Relaxed point defects in GaLaSe2 (R-3m)

Each is one defect in a periodic cell, named by the atoms that it adds and removes. Nearby atoms may have rearranged, and its site needn't be the most stable one. Unless it was free, the lattice is the bulk crystal's, which may come from another functional.

Ga in place of one Se atom (Ga13La12Se23, charge +3), loosely relaxed in r2SCAN+rVV10:
48
Lattice="-8.6811 2.506 -7.1283 -2.1703 -8.7711 -7.1283 -10.8514 1.253 7.1283" pbc="T T T"
Ga -10.863 -6.267 -14.128
La -10.843 -3.646 -10.686
Se -6.443 -6.232 -9.071
Se -8.632 -2.453 -9.079
Se -13.07 -2.49 -9.006
Ga -11.194 -6.433 -7.177
Ga -17.414 -5.043 -7.169
Ga -13.307 -4.679 -7.158
Ga -10.828 -1.177 -7.205
Ga -8.564 -4.966 -6.992
Se -8.791 -7.466 -5.287
Se -10.866 -3.884 -5.299
Se -15.154 -3.78 -5.349
Se -6.586 -3.801 -5.325
Se -13.001 0.023 -5.259
Se -4.256 -7.551 -5.128
Se -19.619 -3.807 -5.133
Se -8.666 0.11 -5.123
La -15.156 -6.267 -3.592
La -6.527 -6.277 -3.618
La -17.358 -2.498 -3.636
La -13.027 -2.52 -3.598
La -8.709 -2.505 -3.629
La -4.363 -2.513 -3.644
La -10.964 1.194 -3.606
La -15.207 1.26 -3.586
La -6.407 1.213 -3.545
La -10.833 -6.246 -3.399
Se -2.206 -1.276 -1.959
Se -13.07 -4.968 -1.879
Se -8.618 -4.967 -1.891
Se -15.199 -1.256 -1.941
Se -10.863 -1.276 -1.892
Se -6.526 -1.306 -1.882
Se -17.359 2.449 -1.88
Se -13.045 2.519 -1.882
Ga -13.017 0.007 -0.153
Ga -15.172 -3.774 -0.095
Ga -10.908 -3.768 -0.061
Ga -6.529 -3.759 -0.09
Ga -17.372 0.035 -0.096
Ga -4.266 -0.018 -0.06
Ga -8.525 -0.387 -0.016
Se -8.674 -2.45 1.786
Se -10.728 1.339 1.82
Se -13.015 -2.546 1.897
Se -15.229 1.291 1.905
La -10.837 -1.21 3.525

Ga in place of one Se atom (Ga13La12Se23, charge +5), loosely relaxed in r2SCAN+rVV10:
48
Lattice="-8.6811 2.506 -7.1283 -2.1703 -8.7711 -7.1283 -10.8514 1.253 7.1283" pbc="T T T"
La -10.793 -3.611 -10.754
Se -8.434 -2.594 -9.256
Se -6.46 -5.993 -9.246
Se -13.028 -2.76 -8.815
Ga -13.469 -4.85 -7.491
Ga -17.433 -5.091 -7.225
Ga -11.838 -6.836 -7.109
Ga -10.703 -1.165 -6.993
Ga -8.715 2.482 -6.962
Ga -8.581 -4.951 -6.947
Se -14.817 -4.025 -5.544
Se -8.742 -7.374 -5.265
Se -10.765 -3.872 -5.265
Se -6.512 -3.754 -5.254
Se -12.819 0.122 -5.267
Se -19.69 -3.85 -5.231
Se -4.239 -7.579 -5.122
Se -8.679 0.133 -5.109
La -17.319 -2.478 -4.03
La -12.94 -2.514 -3.702
La -8.682 -2.505 -3.654
La -15.16 1.342 -3.707
La -6.516 -6.256 -3.649
La -6.357 1.25 -3.603
La -10.873 1.248 -3.496
La -15.168 -6.259 -3.422
La -10.801 -6.229 -3.38
La -4.393 -2.535 -3.385
Se -15.242 -1.272 -2.21
Se -13.015 -4.859 -1.866
Se -17.227 2.444 -1.869
Se -8.591 -4.955 -1.821
Se -10.767 -1.299 -1.769
Se -2.224 -1.275 -1.825
Se -13.023 2.61 -1.763
Se -6.734 -1.135 -1.688
Ga -8.764 -0.47 -0.362
Ga -15.245 -3.579 -0.258
Ga -17.247 -0.123 -0.259
Ga -10.966 -3.77 -0.101
Ga -6.563 -3.797 -0.1
Ga -13.198 -0.086 0.141
Ga -4.182 0.092 0.131
Se -8.732 -2.042 1.589
Se -13.113 -2.393 2.026
Se -15.157 1.129 2.03
Se -10.872 1.25 2.004
La -10.844 -1.22 3.711

Ga in place of one Se atom (Ga13La12Se23, charge -1), loosely relaxed in r2SCAN+rVV10:
48
Lattice="-8.6811 2.506 -7.1283 -2.1703 -8.7711 -7.1283 -10.8514 1.253 7.1283" pbc="T T T"
La -10.862 -3.752 -10.749
Se -6.581 -6.327 -8.986
Se -13.003 -2.598 -8.996
Se -8.757 -2.538 -8.969
Ga -10.868 -6.135 -8.931
Ga -12.98 -5.06 -7.501
Ga -8.788 -5.097 -7.478
Ga -17.351 -4.945 -7.263
Ga -10.827 -1.359 -7.06
Ga -4.374 -4.918 -7.036
Ga -6.481 -1.316 -7.032
Ga -15.214 -1.362 -6.833
Se -4.377 -7.5 -5.294
Se -19.477 -3.711 -5.27
Se -8.693 -0.069 -5.319
Se -8.59 -7.594 -5.229
Se -10.915 -3.654 -5.194
Se -6.346 -3.674 -5.15
Se -13.07 -0.091 -5.171
Se -15.189 -3.68 -5.073
La -10.866 -6.294 -3.791
La -10.852 1.291 -3.653
La -6.527 1.293 -3.67
La -6.512 -6.257 -3.58
La -8.671 -2.545 -3.641
La -15.188 -6.259 -3.522
La -15.19 1.244 -3.528
La -17.384 -2.509 -3.448
La -13.006 -2.512 -3.416
La -4.326 -2.48 -3.34
Se -12.929 -5.095 -1.906
Se -8.764 -5.076 -1.95
Se -12.997 2.526 -1.924
Se -17.348 2.587 -1.92
Se -15.209 -1.244 -1.809
Se -10.663 -1.198 -1.806
Se -6.698 -1.186 -1.787
Se -2.08 -1.217 -1.825
Ga -8.68 0.336 -1.108
Ga -12.975 -7.5 -0.117
Ga -10.711 -3.858 -0.013
Ga -4.414 0.077 0.107
Ga -13.028 0.02 0.231
Se -8.657 -2.574 1.948
Se -10.962 1.175 1.918
Se -13.088 -2.413 1.959
Se -15.161 1.161 1.964
La -10.833 -1.263 3.592

Ga in place of one Se atom (Ga13La12Se23, charge -3), loosely relaxed in r2SCAN+rVV10:
48
Lattice="-8.6811 2.506 -7.1283 -2.1703 -8.7711 -7.1283 -10.8514 1.253 7.1283" pbc="T T T"
La -10.872 -3.836 -10.704
Se -6.572 -6.381 -8.963
Ga -10.869 -6.269 -9.006
Se -13.007 -2.534 -8.986
Se -8.815 -2.501 -8.963
Ga -12.905 -5.105 -7.578
Ga -8.874 -5.124 -7.536
Ga -4.396 -4.995 -6.992
Ga -17.323 -4.874 -7.013
Ga -10.866 -1.38 -7.049
Ga -6.524 -1.297 -6.992
Ga -15.198 -1.247 -6.928
Se -4.434 -7.446 -5.311
Se -19.415 -3.687 -5.265
Se -8.674 -0.107 -5.311
Se -8.621 -7.554 -5.165
Se -10.861 -3.677 -5.16
Se -13.108 -0.045 -5.229
Se -15.302 -3.682 -5.078
Se -6.406 -3.689 -5.124
La -10.869 -6.27 -3.69
La -10.785 1.297 -3.596
La -6.591 1.283 -3.574
La -6.505 -6.254 -3.528
La -15.215 -6.249 -3.538
La -13.025 -2.5 -3.497
La -8.676 -2.498 -3.523
La -4.304 -2.479 -3.455
La -15.194 1.256 -3.504
La -17.405 -2.528 -3.331
Se -12.992 -5.066 -1.894
Se -8.746 -5.047 -1.904
Se -10.841 -1.202 -1.916
Se -6.531 -1.218 -1.854
Se -12.979 2.496 -1.925
Se -17.395 2.563 -1.89
Se -15.165 -1.228 -1.806
Se -2.113 -1.215 -1.831
Ga -8.707 0.167 -0.451
Ga -13 -7.501 -0.086
Ga -10.72 -3.784 0.114
Ga -4.459 0.059 0.078
Ga -13.016 0.007 0.157
Se -13.044 -2.452 1.896
Se -15.164 1.213 1.893
Se -8.68 -2.633 2.049
Se -10.937 1.207 1.966
La -10.856 -1.27 3.595

Ga in place of one Se atom (Ga13La12Se23, charge +2, atomic moments summing to 0.4 μB), loosely relaxed in r2SCAN+rVV10:
48
Lattice="-8.6811 2.506 -7.1283 -2.1703 -8.7711 -7.1283 -10.8514 1.253 7.1283" pbc="T T T"
Ga -10.841 -6.256 -14.126
La -10.853 -3.712 -10.549
Se -6.449 -6.151 -9.067
Se -8.56 -2.493 -9.074
Se -13.103 -2.5 -8.947
Ga -11.054 -6.366 -7.705
Ga -17.497 -5.042 -7.211
Ga -13.269 -4.813 -7.181
Ga -10.8 -1.121 -7.078
Ga -8.594 -4.977 -7.034
Se -15.077 -3.804 -5.384
Se -6.616 -3.814 -5.367
Se -8.61 -7.523 -5.294
Se -10.828 -3.687 -5.292
Se -12.918 0.068 -5.19
Se -4.263 -7.555 -5.107
Se -19.655 -3.827 -5.105
Se -8.679 0.095 -5.103
La -10.868 -6.267 -3.691
La -17.344 -2.488 -3.723
La -15.172 -6.276 -3.601
La -6.524 -6.265 -3.592
La -13.002 -2.508 -3.586
La -8.695 -2.51 -3.592
La -4.379 -2.521 -3.622
La -15.187 1.278 -3.585
La -10.877 1.243 -3.464
La -6.481 1.238 -3.414
Se -15.232 -1.274 -1.98
Se -2.227 -1.283 -1.977
Se -17.355 2.535 -1.954
Se -12.993 -5.012 -1.949
Se -8.715 -5.027 -1.937
Se -10.838 -1.297 -1.796
Se -6.549 -1.324 -1.819
Se -13.051 2.549 -1.792
Ga -10.941 -3.857 -0.093
Ga -15.146 -3.776 -0.1
Ga -6.542 -3.766 -0.105
Ga -8.622 -0.299 -0.052
Ga -17.365 0.047 -0.097
Ga -13.061 -0.013 0.005
Ga -4.202 -0.021 0.057
Se -8.663 -2.368 1.746
Se -10.892 1.247 1.791
Se -13.046 -2.619 1.969
Se -15.309 1.305 1.976
La -10.855 -1.218 3.519

Ga in place of one Se atom (Ga13La12Se23, charge +4, atomic moments summing to 0.7 μB), loosely relaxed in r2SCAN+rVV10:
48
Lattice="-8.6811 2.506 -7.1283 -2.1703 -8.7711 -7.1283 -10.8514 1.253 7.1283" pbc="T T T"
Ga -10.871 -6.273 -14.088
La -10.821 -3.614 -10.691
Se -6.44 -6.108 -9.15
Se -8.52 -2.515 -9.159
Se -13.088 -2.611 -8.916
Ga -13.408 -4.724 -7.366
Ga -11.537 -6.658 -7.2
Ga -17.435 -5.045 -7.229
Ga -10.755 -1.13 -7.053
Ga -8.652 -4.999 -6.988
Se -14.97 -3.863 -5.452
Se -8.766 -7.443 -5.29
Se -10.836 -3.862 -5.296
Se -6.576 -3.791 -5.339
Se -12.877 0.09 -5.22
Se -4.238 -7.581 -5.11
Se -19.67 -3.835 -5.148
Se -8.688 0.135 -5.103
La -17.336 -2.488 -3.827
La -6.53 -6.259 -3.662
La -8.697 -2.521 -3.668
La -12.97 -2.512 -3.623
La -6.373 1.225 -3.552
La -15.172 1.307 -3.619
La -15.158 -6.259 -3.522
La -4.386 -2.532 -3.522
La -10.896 1.238 -3.478
La -10.821 -6.237 -3.425
Se -15.226 -1.269 -2.048
Se -8.62 -4.973 -1.873
Se -13.028 -4.926 -1.879
Se -2.216 -1.274 -1.908
Se -17.295 2.467 -1.881
Se -10.768 -1.312 -1.796
Se -6.641 -1.256 -1.79
Se -13.033 2.615 -1.793
Ga -15.218 -3.682 -0.178
Ga -8.631 -0.475 -0.237
Ga -17.316 -0.054 -0.174
Ga -10.921 -3.797 -0.108
Ga -6.548 -3.773 -0.102
Ga -13.101 -0.044 0.031
Ga -4.187 0.029 0.081
Se -8.665 -2.252 1.679
Se -10.802 1.292 1.867
Se -13.07 -2.467 1.962
Se -15.193 1.2 1.968
La -10.838 -1.213 3.603

Ga in place of one Se atom (Ga13La12Se23, charge -2, atomic moments summing to 0.5 μB), loosely relaxed in r2SCAN+rVV10:
48
Lattice="-8.6811 2.506 -7.1283 -2.1703 -8.7711 -7.1283 -10.8514 1.253 7.1283" pbc="T T T"
La -10.87 -3.804 -10.726
Ga -10.876 -6.259 -8.978
Se -6.586 -6.322 -8.959
Se -13.017 -2.577 -8.976
Se -8.772 -2.543 -8.954
Ga -12.903 -5.104 -7.593
Ga -8.879 -5.117 -7.556
Ga -4.38 -4.984 -7
Ga -17.331 -4.886 -7.043
Ga -10.861 -1.383 -7.041
Ga -6.504 -1.293 -7.002
Ga -15.224 -1.268 -6.914
Se -4.403 -7.471 -5.294
Se -19.441 -3.703 -5.262
Se -8.676 -0.073 -5.298
Se -8.628 -7.57 -5.167
Se -10.876 -3.676 -5.161
Se -6.411 -3.694 -5.151
Se -13.099 -0.045 -5.189
Se -15.261 -3.698 -5.106
La -10.875 -6.274 -3.688
La -6.514 -6.253 -3.554
La -8.677 -2.508 -3.554
La -10.822 1.276 -3.62
La -6.562 1.27 -3.598
La -15.204 -6.253 -3.521
La -13.024 -2.508 -3.473
La -15.198 1.258 -3.482
La -17.384 -2.511 -3.405
La -4.328 -2.497 -3.414
Se -12.985 -5.068 -1.883
Se -8.741 -5.047 -1.902
Se -10.806 -1.208 -1.89
Se -12.969 2.524 -1.903
Se -17.391 2.57 -1.88
Se -15.181 -1.24 -1.806
Se -6.576 -1.207 -1.841
Se -2.124 -1.219 -1.819
Ga -8.714 0.193 -0.5
Ga -12.994 -7.496 -0.111
Ga -10.732 -3.791 0.083
Ga -4.457 0.063 0.085
Ga -12.995 0.018 0.165
Se -13.057 -2.453 1.942
Se -15.171 1.199 1.943
Se -8.675 -2.581 2.012
Se -10.943 1.198 1.968
La -10.853 -1.262 3.616

Se in place of one La atom (Ga12La11Se25, charge -1), relaxed in r2SCAN+rVV10:
48
Lattice="-8.6811 2.506 -7.1283 -2.1703 -8.7711 -7.1283 -10.8514 1.253 7.1283" pbc="T T T"
La -10.849 -3.751 -10.872
Se -13.03 -2.51 -9.183
Se -6.248 -6.28 -9.079
Se -15.127 -6.027 -9.056
Se -8.814 -2.606 -9.075
Se -10.872 -6.112 -8.99
Ga -13.016 -4.89 -7.27
Ga -10.843 -1.306 -7.15
Ga -17.323 -4.78 -7.086
Ga -8.873 -4.785 -7.142
Ga -6.504 -0.796 -6.31
Se -6.523 -3.153 -5.567
Se -10.772 -3.487 -5.459
Se -8.443 -7.732 -5.348
Se -4.342 -7.663 -5.258
Se -15.235 -3.743 -5.271
Se -19.396 -3.802 -5.155
Se -8.542 0.152 -5.168
Se -13.008 0.117 -5.064
La -6.543 -6.228 -3.774
La -12.968 -2.523 -3.681
La -14.817 -6.257 -3.606
La -8.721 -2.484 -3.566
La -17.304 -2.477 -3.467
La -4.297 -2.416 -3.518
La -10.854 1.288 -3.425
La -15.194 1.352 -3.389
La -6.411 1.362 -3.271
Se -2.126 -1.199 -1.993
Se -8.456 -4.89 -1.927
Se -10.895 -1.349 -1.868
Se -6.535 -1.282 -1.88
Se -14.998 -1.304 -1.812
Se -13.122 -4.746 -1.695
Se -17.421 1.673 -1.242
Ga -10.812 -3.852 -0.262
Ga -12.929 -7.495 -0.163
Ga -15.156 -3.809 -0.185
Ga -6.56 -3.757 -0.178
Ga -13.084 -0.49 -0.08
Ga -4.287 -0.128 0.244
Ga -8.493 -0.001 0.329
Se -11.348 0.849 1.351
Se -13.072 -2.445 1.812
Se -15.31 1.34 1.891
Se -8.542 -2.469 1.984
Se -9.764 1.502 3.219
La -10.818 -1.233 3.553

Se in place of one La atom (Ga12La11Se25, charge -3), relaxed in r2SCAN+rVV10:
48
Lattice="-8.6811 2.506 -7.1283 -2.1703 -8.7711 -7.1283 -10.8514 1.253 7.1283" pbc="T T T"
La -10.856 -3.693 -10.688
Se -6.521 -6.191 -9.142
Se -8.581 -2.562 -9.103
Se -13.062 -2.484 -9.114
Se -10.726 -6.2 -9.009
Ga -6.546 -1.826 -7.398
Ga -17.337 -4.852 -7.332
Ga -8.667 -5.085 -7.197
Ga -2.309 -8.735 -7.06
Ga -12.972 -4.967 -6.98
Ga -10.917 -1.163 -6.823
Se -8.363 -7.626 -5.541
Se -15.123 -3.755 -5.352
Se -19.665 -3.776 -5.289
Se -10.892 -3.504 -5.334
Se -4.3 -7.586 -5.157
Se -6.548 -3.623 -5.235
Se -8.817 0.07 -5.132
Se -12.967 0.118 -5.038
La -17.397 -2.516 -3.823
La -6.59 -6.201 -3.657
La -15.098 -6.232 -3.621
La -13.025 -2.498 -3.557
La -4.277 -2.446 -3.557
La -6.495 1.239 -3.633
La -8.754 -2.505 -3.534
La -15.31 1.415 -3.486
La -10.869 1.297 -3.313
Se -15.381 -1.36 -2
Se -2.065 -1.185 -2.013
Se -6.506 -1.223 -1.939
Se -13.108 2.693 -1.858
Se -13.217 -4.837 -1.773
Se -8.435 -4.846 -1.774
Se -10.887 -1.306 -1.818
Se -17.371 1.832 -1.252
Ga -15.224 -3.781 -0.276
Ga -6.467 -3.697 -0.228
Ga -10.97 -3.739 -0.122
Ga -4.229 -0.05 0.186
Ga -13.112 0.027 0.19
Ga -8.572 0.081 0.161
Se -11.137 1.21 1.574
Se -8.638 -2.441 1.816
Se -12.933 -2.446 1.93
Se -15.146 1.279 1.912
La -10.684 -1.067 3.572
Se -8.625 1.061 4.074

Se in place of one La atom (Ga12La11Se25, charge -2, atomic moments summing to 0.6 μB), loosely relaxed in r2SCAN+rVV10:
48
Lattice="-8.6811 2.506 -7.1283 -2.1703 -8.7711 -7.1283 -10.8514 1.253 7.1283" pbc="T T T"
La -10.831 -3.69 -10.746
Se -6.462 -6.274 -9.194
Se -10.684 -6.164 -9.054
Se -13.029 -2.553 -9.088
Se -8.606 -2.531 -9.095
Ga -17.286 -4.762 -7.332
Ga -6.533 -1.714 -7.314
Ga -8.662 -5.069 -7.216
Ga -2.285 -8.732 -7.135
Ga -12.937 -4.786 -7.098
Ga -10.93 -1.132 -6.826
Se -8.323 -7.604 -5.574
Se -10.923 -3.487 -5.362
Se -19.566 -3.725 -5.277
Se -15.115 -3.695 -5.347
Se -4.301 -7.593 -5.159
Se -6.481 -3.562 -5.212
Se -8.84 0.093 -5.149
Se -12.989 0.145 -5.009
La -15.028 -6.224 -3.671
La -6.563 -6.183 -3.688
La -17.344 -2.495 -3.707
La -6.498 1.257 -3.691
La -8.759 -2.484 -3.588
La -13.02 -2.441 -3.529
La -15.317 1.473 -3.507
La -4.317 -2.439 -3.367
La -10.887 1.31 -3.284
Se -1.997 -1.143 -2.039
Se -15.309 -1.266 -1.869
Se -6.593 -1.157 -1.932
Se -13.137 2.724 -1.878
Se -13.205 -4.832 -1.809
Se -8.458 -4.838 -1.791
Se -10.862 -1.311 -1.805
Se -17.436 1.902 -1.337
Ga -15.217 -3.823 -0.269
Ga -10.807 -3.801 -0.225
Ga -6.529 -3.69 -0.132
Ga -8.507 0.042 0.08
Ga -4.206 -0.063 0.208
Ga -13.247 -0.107 0.552
Se -11.264 1.045 1.388
Se -8.603 -2.483 1.807
Se -13.086 -2.369 1.878
Se -15.121 1.16 1.852
La -10.717 -1.117 3.504
Se -8.761 1.079 3.934

Se in place of one Ga atom (Ga11La12Se25, charge +1), relaxed in r2SCAN+rVV10:
48
Lattice="-8.6811 2.506 -7.1283 -2.1703 -8.7711 -7.1283 -10.8514 1.253 7.1283" pbc="T T T"
La -10.897 -3.751 -10.677
Se -10.848 -6.313 -9.105
Se -6.533 -6.262 -9.102
Se -13.094 -2.593 -8.953
Se -8.622 -2.548 -8.777
Ga -13.096 -5.033 -7.301
Ga -8.576 -5.206 -7.154
Ga -17.44 -4.921 -7.217
Ga -15.176 -1.195 -7.076
Ga -9.896 -1.599 -6.898
Se -10.77 -3.417 -5.514
Se -8.703 -0.101 -5.407
Se -8.698 -7.473 -5.265
Se -13.067 0.106 -5.265
Se -4.391 -7.405 -5.207
Se -6.559 -3.755 -5.218
Se -19.526 -3.606 -5.185
Se -15.191 -3.587 -5.249
La -10.888 1.312 -3.656
La -6.477 1.317 -3.694
La -10.877 -6.271 -3.578
La -15.147 -6.119 -3.647
La -4.441 -2.566 -3.577
La -13.004 -2.369 -3.612
La -15.223 1.294 -3.595
La -6.562 -6.255 -3.528
La -17.346 -2.446 -3.531
La -8.676 -2.48 -3.437
Se -12.98 -4.878 -2.018
Se -6.521 -1.137 -1.96
Se -8.771 -5.018 -1.875
Se -15.136 -1.183 -1.881
Se -10.854 -1.14 -1.92
Se -12.999 2.509 -1.878
Se -17.226 2.62 -1.872
Se -1.323 -0.482 -1.29
Se -2.539 -2.545 -1.227
Ga -15.089 -3.802 0.044
Ga -12.948 0.016 -0.001
Ga -8.757 0.014 -0.013
Ga -17.048 0.054 -0.008
Ga -4.287 0.115 0.101
Ga -10.884 -3.717 0.164
Se -10.856 1.195 1.938
Se -13.002 -2.456 1.987
Se -8.823 -2.428 2.016
Se -15.095 1.196 1.956
La -10.935 -1.143 3.825

Se in place of one Ga atom (Ga11La12Se25, charge +3), loosely relaxed in r2SCAN+rVV10:
48
Lattice="-8.6811 2.506 -7.1283 -2.1703 -8.7711 -7.1283 -10.8514 1.253 7.1283" pbc="T T T"
La -10.875 -3.772 -10.302
Se -6.794 -6.281 -9.192
Se -10.783 -6.438 -9.074
Se -8.534 -2.52 -9.054
Se -13.16 -2.439 -8.995
Ga -17.17 -5.155 -7.193
Ga -8.683 -5.236 -7.23
Ga -10.906 -1.199 -7.097
Ga -12.996 -5.121 -6.821
Ga -4.092 -5.238 -6.137
Se -6.146 -4.084 -5.621
Se -19.812 -3.567 -5.518
Se -8.811 -0.082 -5.375
Se -12.942 -0.066 -5.299
Se -8.768 -7.416 -5.185
Se -4.252 -7.431 -5.151
Se -15.098 -3.851 -5.166
Se -10.968 -3.922 -5.073
La -6.609 1.187 -3.876
La -8.71 -2.546 -3.726
La -15.191 1.226 -3.741
La -17.292 -2.492 -3.631
La -4.374 -2.5 -3.586
La -13.006 -2.429 -3.556
La -10.826 1.235 -3.626
La -15.334 -6.307 -3.465
La -6.543 -6.333 -3.494
La -10.794 -6.344 -3.335
Se -15.212 -1.232 -1.974
Se -10.72 -1.246 -1.982
Se -6.565 -1.221 -2.037
Se -8.595 -4.928 -1.872
Se -2.274 -1.312 -1.857
Se -17.28 2.297 -1.91
Se -13.076 2.392 -1.918
Se -13.73 -4.617 -1.123
Se -12.478 -6.53 -0.394
Ga -4.473 -0.037 -0.292
Ga -17.308 -0.043 -0.2
Ga -6.486 -3.785 -0.085
Ga -8.655 0.034 -0.1
Ga -13.063 0.087 -0.081
Ga -10.634 -3.517 -0.018
Se -8.805 -2.513 1.834
Se -15.097 1.238 1.816
Se -13.085 -2.686 1.937
Se -10.864 1.36 2.122
La -10.87 -1.239 3.626

Se in place of one Ga atom (Ga11La12Se25, charge -1), loosely relaxed in r2SCAN+rVV10:
48
Lattice="-8.6811 2.506 -7.1283 -2.1703 -8.7711 -7.1283 -10.8514 1.253 7.1283" pbc="T T T"
La -10.844 -3.733 -10.702
Se -10.862 -6.262 -9.054
Se -6.528 -6.268 -9.034
Se -13.053 -2.459 -9.03
Se -8.668 -2.495 -8.984
Ga -13.014 -5.08 -7.092
Ga -8.708 -5.053 -7.07
Ga -4.317 -5.093 -7.113
Ga -17.369 -5.033 -7.098
Ga -10.839 -1.426 -7.039
Se -8.658 -0.089 -5.251
Se -12.944 -0.013 -5.311
Se -8.727 -7.48 -5.197
Se -4.382 -7.432 -5.194
Se -10.84 -3.884 -5.159
Se -6.621 -3.842 -5.243
Se -19.496 -3.701 -5.21
Se -15.158 -3.738 -5.202
La -4.42 -2.558 -3.732
La -10.802 1.277 -3.662
La -15.209 -6.258 -3.571
La -12.996 -2.483 -3.595
La -15.135 1.222 -3.633
La -6.539 1.263 -3.616
La -6.532 -6.301 -3.501
La -17.355 -2.471 -3.541
La -8.708 -2.522 -3.518
La -10.901 -6.334 -3.387
Se -6.484 -1.275 -1.928
Se -15.13 -1.241 -1.908
Se -10.857 -1.182 -1.898
Se -12.967 2.436 -1.902
Se -8.688 -5.028 -1.82
Se -12.891 -4.787 -1.778
Se -17.092 2.391 -1.819
Se -2.461 -1.631 -1.737
Ga -6.452 -3.732 -0.107
Ga -12.957 -0.005 -0.082
Ga -17.354 0.027 -0.018
Ga -4.385 0.047 0.019
Ga -8.745 0.001 0.05
Ga -10.814 -3.694 0.157
Se -12.919 -2.456 1.946
Se -10.82 1.249 1.875
Se -15.202 1.271 1.88
Se -8.763 -2.421 1.985
La -10.853 -1.114 3.803
Se -11.659 1.43 5.809

Se in place of one Ga atom (Ga11La12Se25, charge -3), loosely relaxed in r2SCAN+rVV10:
48
Lattice="-8.6811 2.506 -7.1283 -2.1703 -8.7711 -7.1283 -10.8514 1.253 7.1283" pbc="T T T"
Se -10.79 -6.23 -12.871
La -10.852 -3.92 -11.071
Se -6.618 -6.374 -9.098
Se -12.915 -2.583 -9.122
Se -8.822 -2.537 -9.103
Se -10.878 -6.287 -9.048
Ga -12.903 -5.088 -7.276
Ga -10.801 -1.366 -7.297
Ga -4.477 -5.068 -7.071
Ga -6.633 -1.329 -7.091
Ga -8.791 -5.071 -6.977
Ga -17.309 -4.924 -6.99
Ga -15.196 -1.241 -6.941
Se -4.873 -7.198 -5.367
Se -8.668 -0.617 -5.369
Se -13.075 -0.028 -5.377
Se -8.784 -7.414 -5.196
Se -10.818 -3.905 -5.197
Se -15.169 -3.703 -5.167
Se -18.933 -3.414 -5.242
Se -6.597 -3.813 -5.122
La -10.697 1.344 -4.08
La -6.645 1.336 -3.946
La -12.935 -2.495 -3.609
La -4.363 -2.521 -3.599
La -15.134 1.319 -3.603
La -15.22 -6.279 -3.548
La -10.95 -6.325 -3.412
La -6.598 -6.242 -3.369
La -8.707 -2.598 -3.379
La -17.22 -2.429 -3.245
Se -6.529 -1.128 -1.996
Se -10.844 -1.038 -2.034
Se -12.823 2.397 -2.035
Se -13.115 -4.946 -1.882
Se -2.224 -1.299 -1.933
Se -14.909 -1.094 -1.911
Se -17.364 2.374 -1.894
Se -8.842 -5.104 -1.729
Ga -12.906 0.068 -0.223
Ga -8.678 0.131 -0.162
Ga -4.429 0.107 -0.148
Ga -10.779 -3.775 0.097
Se -13.056 -2.501 1.823
Se -15.19 1.232 1.835
Se -10.85 1.26 1.929
Se -8.608 -2.518 1.956
La -10.877 -1.277 3.551

Se in place of one Ga atom (Ga11La12Se25, charge +2, atomic moments summing to 0.7 μB), loosely relaxed in r2SCAN+rVV10:
48
Lattice="-8.6811 2.506 -7.1283 -2.1703 -8.7711 -7.1283 -10.8514 1.253 7.1283" pbc="T T T"
La -10.747 -3.828 -10.492
Se -10.811 -6.444 -9.141
Se -6.946 -6.508 -9.029
Se -13.018 -2.533 -9.008
Se -8.611 -2.425 -9.011
Ga -17.195 -5.318 -7.204
Ga -8.799 -5.253 -7.157
Ga -14.888 -1.477 -7.032
Ga -10.884 -1.308 -7.049
Ga -13.027 -5.037 -6.771
Ga -4.251 -5.183 -6.124
Se -6.296 -4.017 -5.479
Se -8.826 -0.173 -5.369
Se -4.273 -7.435 -5.196
Se -8.714 -7.295 -5.173
Se -19.294 -3.684 -5.183
Se -12.944 -0.268 -5.199
Se -11.019 -3.866 -5.051
Se -15.1 -3.823 -5.079
La -6.601 1.131 -3.9
La -15.196 1.244 -3.942
La -8.744 -2.555 -3.675
La -10.843 1.181 -3.682
La -4.371 -2.554 -3.557
La -15.343 -6.377 -3.479
La -6.484 -6.367 -3.46
La -10.843 -6.327 -3.372
La -17.226 -2.619 -3.25
La -13.02 -2.535 -3.188
Se -6.584 -1.269 -2.061
Se -17.317 2.283 -2.092
Se -13.123 2.341 -2.036
Se -2.268 -1.37 -1.907
Se -10.633 -1.152 -1.932
Se -15.217 -0.851 -1.942
Se -8.523 -4.99 -1.724
Se -14.766 -4.354 -1.347
Se -12.029 -4.565 -1.107
Ga -4.485 -0.059 -0.269
Ga -8.693 0.01 -0.301
Ga -17.378 0.121 -0.261
Ga -13.091 0.105 -0.172
Ga -10.018 -4.46 0.271
Se -8.915 -2.824 1.712
Se -15.103 1.175 1.806
Se -13.153 -2.711 1.852
Se -10.89 1.374 2.093
La -10.918 -1.265 3.512

Se in place of one Ga atom (Ga11La12Se25, charge -2, atomic moments summing to 0.7 μB), loosely relaxed in r2SCAN+rVV10:
48
Lattice="-8.6811 2.506 -7.1283 -2.1703 -8.7711 -7.1283 -10.8514 1.253 7.1283" pbc="T T T"
La -10.848 -3.743 -10.714
Se -10.864 -6.265 -9.067
Se -13.078 -2.501 -9.063
Se -6.532 -6.249 -8.993
Se -8.677 -2.513 -8.976
Ga -10.879 -1.347 -7.159
Ga -13.017 -5.106 -7.074
Ga -17.311 -5.082 -7.042
Ga -8.771 -5.073 -6.968
Se -12.913 0.063 -5.385
Se -8.623 -0.086 -5.254
Se -4.379 -7.413 -5.239
Se -6.717 -3.883 -5.237
Se -15.182 -3.824 -5.174
Se -19.488 -3.713 -5.21
Se -8.835 -7.442 -5.139
Se -10.853 -3.944 -5.132
La -4.458 -2.582 -3.801
La -13.002 -2.436 -3.708
La -15.127 1.231 -3.699
La -10.781 1.297 -3.701
La -6.513 1.26 -3.599
La -6.57 -6.319 -3.521
La -17.348 -2.484 -3.541
La -8.75 -2.525 -3.516
La -15.132 -6.299 -3.339
La -11.012 -6.359 -3.193
Se -15.118 -1.22 -1.969
Se -6.509 -1.296 -1.944
Se -10.88 -1.137 -1.929
Se -12.946 2.419 -1.926
Se -8.69 -5.023 -1.789
Se -12.954 -4.535 -1.783
Se -2.626 -1.589 -1.847
Se -16.963 2.287 -1.784
Ga -6.498 -3.767 -0.129
Ga -12.947 0.025 -0.097
Ga -15.114 -3.771 -0.02
Ga -17.311 0.043 -0.027
Ga -4.376 0.001 -0.049
Ga -10.861 -3.648 0.129
Ga -8.768 0.036 0.095
Se -15.134 1.314 1.936
Se -10.839 1.258 1.896
Se -12.91 -2.464 1.95
Se -8.767 -2.43 1.983
La -10.858 -1.116 3.866
Se -11.239 1.243 5.799
